Relaxed structures: amorphous Pb46Bi29Te25 oxide

A learned potential made each cell by melting and quenching, and DFT then relaxed it at 0 K.

A cell of the glass, with its volume free (Bi12O57Pb19Te10), relaxed in r2SCAN+rVV10:
98
Lattice="12.62 0 0 0 12.62 0 0 0 12.62" pbc="T T T"
O 0.962 2.086 0.036
O 4.738 4.351 0.18
Pb 0.563 7.225 0.161
O 2.787 7.924 0.237
O 7.589 5.119 0.324
Te 6.403 9.037 0.311
Pb 12.146 3.878 0.62
Pb 9.502 6.645 0.675
Pb 3.245 2.771 0.898
O 2.164 11.119 0.924
O 11.861 11.914 0.939
O 0.33 9.295 0.95
Bi 8.356 3.206 1.052
O 9.016 11.362 1.148
O 1.933 4.63 1.334
O 7.631 7.967 1.284
Bi 5.801 5.397 1.633
O 5.233 9.41 1.721
Bi 10.769 10.172 1.83
O 11.468 2.165 2.053
O 9.665 4.479 2.114
O 6.643 3.554 2.328
Bi 2.119 9.326 2.261
O 1.137 7.086 2.42
O 10.665 7.761 2.439
Pb 0.527 0.663 2.475
Pb 7.687 11.975 2.783
O 12.346 4.925 3.102
O 8.725 2.017 3.229
Te 1.664 4.823 3.197
O 4.104 4.519 3.255
O 1.752 2.904 3.375
Pb 6.111 8.154 3.639
Bi 10.612 3.325 3.687
O 0.347 9.433 3.705
Bi 12.141 7.352 3.786
O 7.357 9.903 3.804
O 2.608 11.16 4.085
O 9.294 11.515 4.272
Pb 3.573 2.124 4.41
Bi 7.096 2.806 4.429
O 12.295 12.514 4.489
O 6.258 5.157 4.692
O 4.398 9.142 4.856
Te 4.407 5.506 5.01
Te 4.263 10.989 5.013
Pb 10.15 0.472 5.436
O 8.703 3.856 5.37
Pb 0.717 10.838 5.405
Bi 8.451 9.878 5.622
O 0.023 3.211 5.666
O 3.839 3.896 5.851
O 7.03 8.068 5.93
O 2.233 1.105 6.008
O 7.723 1.165 6.184
O 6.757 10.825 6.538
Te 0.539 1.762 6.652
Bi 7.33 5.84 6.666
O 3.508 10.907 6.719
O 5.154 6.13 6.831
O 9.559 11.803 7.301
Pb 8.707 2.877 7.392
O 6.729 3.814 7.42
Pb 5.481 8.387 7.505
O 5.171 0.753 7.651
Bi 7.173 12.49 7.746
O 1.423 2.668 8.041
Pb 3.193 0.04 8.08
Pb 4.655 3.357 8.118
Pb 0.822 4.795 8.574
O 7.102 7.084 8.617
Pb 11.156 11.498 8.84
Pb 9.828 7.174 8.871
O 2.837 5.076 9.268
O 10.312 9.4 9.512
O 8.786 4.913 9.573
Te 10.544 4.072 10.093
O 5.305 4.694 10.104
O 11.257 5.82 10.155
O 0.036 3.595 10.509
Bi 7.13 6.067 10.584
O 12.038 0.748 10.774
Te 1.028 1.746 10.784
O 1.714 9.263 10.762
O 9.953 11.596 10.766
O 8.882 7.662 10.866
Te 3.678 4.966 11.031
Te 3.385 8.487 11.143
Te 9.253 9.742 11.066
O 3.096 3.186 11.249
O 2.136 12.547 11.273
O 4.356 10.066 11.494
O 10.066 3.733 11.859
Bi 0.636 10.951 11.958
O 5.568 7.565 12.061
O 10.523 9.298 12.397
Pb 10.259 0.497 12.475
Pb 3.882 12.021 12.532

A cell of the glass, with its volume free (Bi12O59Pb19Te11), relaxed in r2SCAN+rVV10:
101
Lattice="12.5567 0 0 0 12.5567 0 0 0 12.5567" pbc="T T T"
O 6.053 7.346 0.119
O 5.596 4.635 0.226
O 1.176 10.712 0.235
O 12.072 0.415 0.405
O 5.522 1.63 0.439
Pb 10.944 2.437 0.461
O 12.316 5.575 0.479
O 8.148 8.641 0.515
O 4.121 11.283 0.698
O 7.252 11.519 0.764
Pb 7.548 3.882 1.06
Pb 0.45 7.796 1.184
O 8.538 5.871 1.298
O 10.812 7.997 1.393
O 3.436 3.173 1.522
Te 0.269 11.689 1.536
Pb 9.613 9.966 1.567
Bi 1.333 4.398 1.682
O 3.872 6.408 1.754
Bi 3.836 0.547 1.95
O 5.817 9.337 1.967
Pb 3.539 9.655 2.149
O 11.888 3.322 2.231
Bi 7.087 7.403 2.176
O 1.624 0.114 2.379
Pb 4.747 4.463 2.805
Bi 10.943 5.497 3.043
O 0.425 6.196 3.016
O 8.419 8.874 3.168
O 4.484 11.638 3.376
O 9.997 12.539 3.358
Pb 6.578 10.836 3.49
Te 8.478 0.97 3.706
O 9.407 2.627 3.716
O 4.247 2.03 4.108
O 2.92 4.726 4.089
Bi 11.519 2.203 4.224
Pb 2.22 6.766 4.526
O 11.631 4.258 4.739
O 10.342 6.681 4.776
O 6.044 6.778 5.015
Pb 9.779 8.807 4.96
Pb 2.222 2.718 5.05
O 5.654 9.553 5.088
O 8.32 0.483 5.539
Te 5.14 0.947 5.466
O 6.074 2.554 6.011
O 10.685 1.893 6.234
Bi 5.029 5.005 6.24
Te 6.165 8.193 6.244
O 3.511 1.002 6.429
O 0.664 6.394 6.369
O 8.045 8.479 6.358
Pb 10.651 12.046 6.436
Pb 11.04 5.545 6.552
O 3.578 6.546 6.59
O 0.557 0.553 6.662
Bi 0.277 8.541 6.811
O 2.867 3.657 6.934
O 10.876 8.026 7.216
Bi 7.683 1.763 7.402
Te 1.748 11.858 7.409
O 5.999 0.498 7.516
O 6.782 5.781 7.517
Pb 11.947 2.118 7.976
Pb 2.252 5.564 8.048
O 0.379 10.672 8.005
O 9.43 10.659 8.119
O 10.629 0.408 8.51
Pb 3.822 2.256 8.537
O 4.663 4.689 8.561
Pb 9.218 8.426 8.706
O 0.841 7.984 8.769
Pb 6.275 11.194 8.88
O 2.115 0.212 8.99
O 6.924 3.326 9.097
O 8.022 0.251 9.237
Te 6.433 5.151 9.256
O 8.664 5.371 9.582
Te 9.502 11.667 9.728
O 1.889 2.942 9.919
Te 9.272 3.638 9.983
O 11.032 9.199 10.126
Te 0.32 9.097 10.251
O 8.062 10.468 10.394
O 5.453 12.12 10.745
O 10.94 4.048 10.764
Te 1.079 1.59 10.942
Bi 0.537 5.154 11.1
O 0.377 7.56 11.339
Pb 3.191 11.238 11.301
O 8.381 3.357 11.602
O 2.602 0.964 11.838
Bi 6.959 0.53 11.892
Bi 4.18 3.192 12.114
O 0.519 2.953 12.21
O 2.345 5.034 12.275
Pb 9.685 6.946 12.271
Bi 6.364 9.747 12.397
Te 4.248 6.766 12.48
O 3.596 8.555 12.549

A cell of the glass, with its volume free (Bi12O57Pb19Te10), relaxed in r2SCAN+rVV10:
98
Lattice="12.2735 0 0 0 12.2735 0 0 0 12.2735" pbc="T T T"
O 2.781 7.027 0.058
Bi 5.766 12.224 0.137
Bi 8.318 5.219 0.153
Pb 8.468 10.024 0.268
Pb 11.84 11.092 0.353
O 8.025 12.219 0.447
O 3.64 0.868 0.541
O 11.03 1.157 0.752
O 1.198 9.34 1.245
O 6.138 1.599 1.408
Te 5.782 7.762 1.525
O 10.289 9.86 1.467
O 7.152 4.075 1.562
Bi 8.253 1.813 1.7
Pb 4.883 3.336 1.86
O 9.536 5.285 1.922
O 7.534 7.239 1.919
O 1.027 2.331 2.093
O 5.208 11.178 2.205
Pb 2.69 6.061 2.366
O 4.942 6.319 2.388
O 0.134 11.906 2.515
Te 11.748 1.405 2.608
Bi 10.006 7.81 2.692
Pb 2.97 11.969 2.681
O 7.795 10.267 2.755
O 12.238 7.482 2.95
Te 1.036 9.032 3.068
O 2.661 8.132 3.348
Bi 7.865 5.231 3.415
O 3.542 1.728 3.548
O 7.774 0.993 3.572
Te 6.326 10.88 3.731
Pb 9.763 11.285 3.759
O 9.104 3.513 4.081
O 5.719 9.131 4.166
Bi 1.908 2.983 4.33
O 3.501 4.721 4.307
O 9.984 9.145 4.322
O 6.042 3.689 4.357
Bi 10.899 4.58 4.471
O 9.781 6.354 4.466
O 0.281 1.435 4.618
O 3.796 11.359 4.868
Pb 7.814 2.174 5.444
Te 5.076 5.025 5.368
Pb 4.628 1.123 5.454
Pb 4.051 9.216 5.658
O 8.425 11.751 5.799
Pb 1.061 12.06 5.949
O 11.143 11.066 5.979
O 2.64 1.915 6.126
Pb 11.238 8.85 6.174
O 7.285 5.358 6.285
O 10.614 4.337 6.539
Te 7.708 7.185 6.563
O 1.246 4.604 6.666
O 4.623 3.939 6.808
O 6.016 7.711 7.251
Te 9.468 11.514 7.315
O 9.405 9.607 7.5
O 4.899 10.275 7.638
Bi 11.005 2.236 7.782
Bi 12.057 5.547 7.806
O 0.686 0.902 7.919
Pb 2.622 3.333 7.863
O 8.671 7.024 8.148
O 12.054 9.362 8.503
O 8.914 2.299 8.557
Te 4.132 11.739 8.638
O 8.003 11.71 8.608
Bi 1.845 8.515 8.744
O 2.4 10.975 8.695
O 11.705 3.855 9.042
Pb 8.791 4.448 9.169
Pb 6.063 9.009 9.163
O 1.215 6.556 9.54
Bi 0.321 11.789 9.495
Pb 10.139 8.826 9.572
O 11.068 1.246 9.868
O 3.95 8.275 9.874
O 3.592 1.337 9.967
Te 5.572 2.914 10.06
O 4.774 11.028 10.226
Bi 8.846 0.632 10.252
O 6.837 4.25 10.479
O 6.473 1.411 10.745
Pb 4.131 6.176 10.722
O 1.378 9.125 10.743
O 9.825 10.818 10.689
O 1.425 0.333 11.239
Te 2.627 1.781 11.524
Pb 11.536 2.882 11.503
O 9.445 3.66 11.451
O 4.478 3.302 11.555
Pb 0.642 7.167 11.666
Pb 3.294 9.408 11.834
O 5.804 7.055 12.047

A cell of the glass, with its volume free (Bi12O57Pb19Te10), relaxed in r2SCAN+rVV10:
98
Lattice="12.3083 0 0 0 12.3083 0 0 0 12.3083" pbc="T T T"
Pb 11.859 8.628 0.174
Bi 5.994 0.634 0.32
O 8.409 1.038 0.282
O 4.246 5.242 0.341
O 1.88 11.457 0.344
Te 2.494 0.928 0.439
Te 2.777 6.621 0.425
O 1.817 8.534 0.378
Bi 8.594 3.429 0.738
Bi 3.522 9.923 0.843
O 4.175 7.712 1.098
O 8.796 5.593 1.471
Pb 7.598 9.252 1.51
O 4.116 0.076 1.598
O 11.311 10.108 1.705
Bi 10.444 12.165 1.843
Pb 4.718 3.701 1.964
O 11.885 7.337 1.999
Bi 11.603 5.282 2.215
O 7.062 3.265 2.348
O 6.655 6.913 2.344
O 12.303 0.406 2.673
O 9.438 2.222 2.703
O 5.782 9.659 2.733
O 6.934 0.504 2.816
O 2.986 10.121 2.918
O 8.958 7.875 3.068
O 8.909 10.45 3.102
Te 8.368 6.104 3.247
O 1.038 4.858 3.259
Pb 10.944 8.79 3.542
Pb 4.807 11.58 3.536
O 4.482 5.188 3.551
Bi 5.141 7.686 3.628
Te 7.838 1.952 3.666
O 10.288 5.613 3.832
Bi 0.714 2.177 3.902
Bi 1.311 11.012 3.892
O 2.197 0.626 4.24
O 9.053 0.4 4.545
Pb 2.611 5.465 4.701
Te 8.09 11.088 4.674
O 6.574 7.848 5.174
O 2.339 3.231 5.284
Bi 4.121 2.032 5.542
O 11.933 1.76 5.69
O 9.354 10.266 5.811
O 2.316 10.491 5.778
O 6.544 0.749 5.991
Pb 9.952 2.627 6.289
Pb 6.495 4.534 6.309
Te 9.947 7.42 6.638
Pb 4.481 10.829 6.695
Pb 1.234 8.776 6.836
O 11.978 10.52 6.941
O 3.593 0.591 6.974
Pb 0.611 4.275 7.02
Pb 0.923 0.188 7.092
O 4.699 3.334 7.106
O 8.429 6.392 7.118
O 5.186 6.078 7.21
Pb 6.425 7.863 7.342
O 11.214 6.32 7.428
O 9.055 0.892 7.457
Te 7.176 0.808 7.751
Bi 10.065 10.785 7.807
O 3.461 9.063 7.882
O 7.331 11.239 8.002
O 1.957 5.869 8.073
O 9.772 8.611 8.094
O 10.906 3.456 8.217
O 7.666 3.782 8.195
O 1.403 2.785 8.636
Pb 3.933 5.006 8.724
Pb 9.484 5.11 9.04
O 11.745 0.534 9.078
Pb 3.345 1.362 9.244
O 1.261 8.899 9.219
O 4.747 10.949 9.218
O 2.173 11.429 9.195
Te 3.098 9.805 9.585
Pb 0.882 6.766 9.749
Bi 12.052 2.443 9.886
Te 6.819 3.623 10.035
O 6.656 5.491 9.957
Bi 6.76 10.539 10.186
O 6.978 0.351 10.448
O 8.62 3.345 10.576
Pb 0.226 11.436 10.73
Te 9.18 0.519 10.926
O 2.94 6.763 10.856
O 9.032 10.951 10.911
O 1.394 1.195 11.104
O 3.973 0.993 11.56
O 10.887 0.432 11.985
O 6.644 3.952 12.166
Pb 6.23 6.294 12.184
O 6.062 10.852 12.295

A cell of the glass, with its volume free (Bi12O59Pb19Te11), relaxed in r2SCAN+rVV10:
101
Lattice="12.8552 0 0 0 12.8552 0 0 0 12.8552" pbc="T T T"
O 2.013 11.972 0.138
O 12.628 7.599 0.172
O 4.979 8.922 0.224
Pb 11.5 5.547 0.435
O 4.654 11.489 0.595
Pb 8.406 3.862 0.797
O 2.328 7.242 0.935
O 6.357 2.661 0.962
Bi 6.571 10.221 1.037
O 12.387 2.885 1.109
O 9.491 1.963 1.223
Bi 5.218 6.953 1.243
O 4.219 1.191 1.617
Pb 9.194 7.808 1.568
O 6.709 12.798 1.6
O 6.955 8.03 1.844
Pb 1.944 0.582 1.902
Te 5.078 3.301 2.239
Pb 1.804 4.867 2.193
Bi 0.399 8.483 2.171
Pb 9 12.819 2.354
O 6.08 4.876 2.566
O 8.832 9.791 2.677
O 0.422 6.469 2.942
O 11.254 8.483 2.917
O 5.758 10.527 2.965
Bi 11.602 2.937 3.127
Pb 3.458 9.545 3.3
Bi 5.397 12.825 3.309
O 12.457 0.981 3.404
O 2.724 11.926 3.486
O 4.894 7.555 3.568
O 11.072 11.534 3.581
O 5.663 2.328 3.728
O 0.703 3.582 3.694
O 7.473 0.161 4.233
O 10.015 1.271 4.161
O 2.685 5.39 4.183
O 1.438 8.643 4.297
Bi 10.182 9.722 4.255
Pb 6.567 8.934 4.373
Pb 8.112 2.605 4.696
Te 11.541 0.07 4.798
O 2.287 1.245 4.934
Bi 4.647 5.943 5
O 0.438 11.8 5.035
Bi 1.198 6.753 5.073
O 4.584 9.826 5.232
Te 2.221 12.277 5.359
Pb 1.507 3.173 5.676
O 9.242 11.597 5.842
O 12.105 2.636 5.887
O 3.16 7.1 6.078
Te 7.57 12.364 6.182
O 9.528 3.808 6.343
O 5.956 7.399 6.539
O 7.808 1.366 6.562
Pb 4.023 8.9 7.094
Te 10.689 2.629 7.151
O 4.85 5.097 7.385
O 1.431 0.056 7.485
Te 6.226 6.187 8.023
O 8.1 12.239 8.178
O 4.048 12.252 8.195
O 11.459 3.648 8.53
Pb 10.227 11.687 8.52
Te 2.367 12.127 8.955
Pb 4.439 2.175 9.12
Bi 0.638 2.308 9.149
O 5.315 7.432 9.112
Pb 8.054 1.492 9.236
Pb 3.14 5.729 9.268
Pb 5.972 11.42 9.551
O 2.122 3.709 9.671
O 6.09 0.751 9.814
O 2.405 0.939 9.874
O 5.301 4.834 9.875
O 8.524 7.534 9.862
O 9.499 10.22 10.085
Pb 9.359 4.731 10.199
O 9.669 0.188 10.332
Te 10.02 8.181 10.774
O 3.849 11.273 10.85
Pb 6.503 8.266 10.952
O 0.088 2.366 11.134
O 4.607 2.713 11.32
O 7.387 3.804 11.45
O 3.066 5.75 11.591
O 10.186 6.374 11.577
O 7.139 11.671 11.64
Te 5.592 4.451 11.71
Bi 9.194 11.495 11.772
O 10.268 3.651 11.933
Pb 2.07 3.379 11.995
O 6.379 6.389 12.11
Te 1.539 6.969 12.107
O 0.591 5.286 12.169
O 9.197 8.915 12.339
Bi 11.212 1.863 12.51
Te 3.24 10.625 12.518
Bi 5.543 0.708 12.755
